Computed properties of La2CuAuIn6 (Amm2)

This crystal was derived from LaCuIn3 (I4mm; itself a constructed crystal) by replacing 50% of the Cu by Au in an ordered pattern.

Structure relaxed by PBEsol in a DFT program. Relaxed separately: the hybrid HSE06 and the machine-learned potential PET-OMAD-S.

Computing times, on virtual CPUs of a shared AMD EPYC server
Method | k-points | One run
PBEsol | 5×5×5 | 51 s on 1 CPU
r2SCAN | 5×5×5 | 51 s on 1 CPU
HSE06 | 5×5×5 | 68 s on 6 CPUs
PET-OMAD-S | n/a | under 1 s on 1 CPU
One run is the wall time to compute the 10-atom cell from scratch, at fixed geometry with those k-points, plus any analysis of its bands, orbitals and charges, which differs between methods.

HSE06 tends to make a metal's bands too wide and its moments too large, so a GGA is often nearer to measurement. The density of states is a broadened average over interpolated bands, and can be 20% or more from the value at the Fermi level itself.

The crystal is orthorhombic (Amm2). Its primitive cell in POSCAR format:
La2CuAuIn6
1.0
-4.5647 4.5647 0
-4.5461 -4.5461 0
2.273 2.273 5.7893
Au Cu In La
1 1 6 2
Direct
0 0.3744 0.7488
0.5 0.8733 0.7465
0.5 0.0878 0.1755
0 0.5998 0.1996
0.7399 0.5088 0.5091
0.2601 0.0004 0.5091
0.7399 0.0004 0.5091
0.2601 0.5088 0.5091
0 0.0015 0.003
0.5 0.4967 0.9933

Property | Method and value
Formation energy (eV/atom) | PBEsol gives −0.459, HSE06 gives −0.538, PET-OMAD-S gives −0.430
Volume per atom (Å³) | PBEsol gives 24.03, HSE06 gives 24.78, PET-OMAD-S gives 24.13
Bulk modulus (GPa) | PBEsol gives 73, HSE06 gives 69
Density of states within 0.4 eV of E_F (states/eV per atom) | PBEsol gives 0.35, HSE06 gives 0.28
Shear modulus (GPa) | PBEsol gives 28, HSE06 gives 31
Debye temperature from elasticity (K) | PBEsol gives 209, HSE06 gives 222

It has no band gap in PBEsol. It has none in HSE06 either.

At 0 K, PBEsol finds no imaginary vibration at the zone centre, though PET-OMAD-S finds a vibration that is very soft or unstable.